Relaxed point defects in SrAl2O4 (P21)

Each is one defect in a periodic cell, named by the atoms that it adds and removes. Nearby atoms may have rearranged, and its site needn't be the most stable one. Unless it was free, the lattice is the bulk crystal's, which may come from another functional.

One interstitial Li atom (Al16LiO32Sr8, charge -1), loosely relaxed in r2SCAN:
57
Lattice="-4.6544 0 -8.4259 5.6739 0 -8.4329 5.1642 -8.8085 -0.0035" pbc="T T T"
Al 4.574 -7.383 -15.254
Al 2.306 -3.053 -15.157
O 0.342 -0.013 -14.777
O 3.113 -1.568 -14.633
O 2.729 -4.432 -14.186
Sr 2.121 -0.065 -12.753
Sr 4.631 -4.418 -12.586
O 0.167 -1.887 -12.643
O 6.547 -6.404 -12.548
O 3.964 -8.779 -11.119
O 3.491 -2.941 -11
Al -0.431 -1.537 -11.036
Al 6.97 -5.946 -10.904
Al 4.672 -1.563 -10.92
Al 1.787 -5.883 -10.83
O 6.309 -4.333 -10.681
O 3.53 -5.947 -10.6
O 1.082 -4.296 -10.628
Al 4.363 -7.412 -10.114
Al 2.068 -2.935 -9.996
O 0.976 -1.541 -9.996
O 0.907 -7.054 -9.85
O 6.08 -7.082 -9.927
Sr -0.543 -4.356 -8.673
Sr 4.624 -4.346 -8.681
O 3.94 -7.853 -8.463
O 8.905 -7.844 -8.507
O 2.256 -3.618 -8.354
O 7.415 -3.326 -8.395
Sr -3.482 -0.056 -8.272
Li 3.989 -0.941 -8.169
Sr 6.501 -8.738 -8.124
O 0.092 -2.624 -6.924
Al 4.078 -7.348 -6.779
Al 1.799 -3.053 -6.761
O 5.216 -2.804 -6.765
O -0.121 -5.936 -6.683
O 5.09 -5.927 -6.657
O 2.694 -1.574 -6.356
O 2.449 -7.227 -6.202
O 4.945 -8.712 -6.096
O 7.65 -7.297 -6.102
Al -0.821 -1.547 -5.881
Al 4.378 -1.584 -5.849
Al 6.578 -5.977 -5.706
Al 1.365 -5.942 -5.738
O 2.089 -4.352 -5.621
O -0.436 -1.968 -4.242
O 6.03 -6.301 -4.066
Sr 4.13 -4.451 -4.115
Sr 1.324 -0.039 -4.076
O 3.623 -8.683 -2.906
O 3.182 -2.9 -2.28
O 3.032 -5.952 -2.196
O 0.777 -1.417 -1.982
Al 3.847 -7.448 -1.691
Al 1.552 -2.949 -1.672

One interstitial Li atom (Al32LiO64Sr16, charge +1), relaxed in r2SCAN:
113
Lattice="0.5097 -8.8085 -8.4294 -0.5097 -8.8085 8.4294 -9.8186 0 -8.4224" pbc="T T T"
Sr -8.265 -8.897 -12.709
O -8.919 -6.4 -12.533
O -6.187 -8.821 -11.266
Al -5.486 -10.416 -11.136
Al -8.499 -5.975 -10.881
O -6.628 -11.682 -10.756
O -9.142 -13.152 -10.703
O -6.757 -6.008 -10.663
O -9.147 -4.349 -10.687
O -9.19 -10.334 -10.196
Al -5.921 -7.484 -10.154
Al -8.226 -11.797 -10.058
O -4.075 -10.358 -10.087
Al -8.246 -2.987 -10.029
O -9.418 -7.061 -9.868
O -4.217 -7.089 -9.919
Sr -5.684 -13.244 -8.668
Sr -5.683 -4.417 -8.704
O -6.452 -7.9 -8.532
O -1.334 -7.852 -8.482
O -7.982 -12.278 -8.384
O -7.995 -3.465 -8.353
Sr -8.797 -8.832 -8.192
Sr -3.65 -8.776 -8.164
O -5.035 -11.476 -7.005
Al -6.236 -7.398 -6.859
Al -8.51 -11.865 -6.76
Al -3.328 -11.846 -6.754
Al -1.075 -7.367 -6.813
O -5.275 -14.753 -6.693
O -5.267 -5.93 -6.712
Al -8.515 -3.055 -6.726
O -7.85 -16.101 -6.186
O -7.674 -10.401 -6.23
O -2.525 -10.363 -6.234
O -5.309 -8.732 -6.186
O -0.152 -8.716 -6.168
O -7.841 -7.264 -6.193
O -2.667 -7.176 -6.13
O -7.649 -1.645 -6.097
Al -5.93 -10.366 -5.985
Al -0.782 -10.346 -5.981
Al -5.9 -1.587 -5.931
Al -3.782 -14.754 -5.753
Al -8.918 -14.804 -5.743
O -8.206 -13.208 -5.681
O -3.025 -13.186 -5.686
Al -8.974 -6.012 -5.744
Al -3.826 -5.948 -5.703
O -8.259 -4.422 -5.675
O -3.159 -4.303 -5.535
O -5.508 -10.79 -4.33
O -0.36 -10.799 -4.339
Sr -8.716 -8.913 -4.334
Sr -3.604 -8.879 -4.305
O -5.334 -2.098 -4.305
Sr -0.888 -4.516 -4.224
O -4.293 -15.145 -4.115
Sr -6.215 -13.275 -4.127
Sr -1.036 -13.281 -4.147
O -9.427 -6.429 -4.094
O -4.369 -6.392 -4.093
Sr -6.415 -4.623 -4.08
Li -3.733 -3.241 -4.03
O -6.744 -8.782 -2.756
O -1.605 -8.791 -2.779
Al -6.02 -10.375 -2.694
Al -0.871 -10.375 -2.709
Al -3.855 -14.739 -2.462
Al -3.863 -5.935 -2.474
O -2.127 -2.812 -2.521
Al -9.054 -5.987 -2.436
O -4.452 -4.26 -2.377
O -1.96 -11.665 -2.256
O -7.156 -11.637 -2.272
O -2.118 -5.969 -2.266
O -2.11 -14.79 -2.236
O -4.505 -13.126 -2.238
O -7.314 -5.999 -2.164
Al -1.313 -16.268 -1.675
O -9.807 -10.391 -1.698
O -4.543 -10.34 -1.721
Al -6.457 -7.46 -1.655
Al -1.309 -7.446 -1.706
Al -3.561 -11.796 -1.586
Al -3.57 -2.967 -1.544
O -9.936 -7.075 -1.404
O -4.774 -6.97 -1.403
Sr -0.982 -13.244 -0.28
Sr -0.953 -4.457 -0.236
O -1.854 -7.857 -0.091
O -6.942 -7.948 -0.044
O -3.302 -12.327 0.083
O -3.267 -3.501 0.069
Sr -9.319 -8.853 0.266
Sr -4.183 -8.79 0.256
O -0.405 -11.489 1.435
O -5.546 -11.444 1.404
O -0.389 -2.63 1.427
Al -6.742 -7.421 1.622
Al -1.607 -7.4 1.583
Al -3.853 -11.847 1.656
O -0.636 -5.944 1.738
O -0.616 -14.713 1.776
O -0.665 -8.736 2.227
O -3.033 -10.414 2.281
O -5.83 -8.749 2.327
O -3.207 -7.255 2.26
Al -1.276 -10.363 2.451
O -0.787 -10.792 4.084
Sr -4.107 -8.757 4.152
Al -1.403 -10.377 5.677
O -2.121 -8.787 5.658
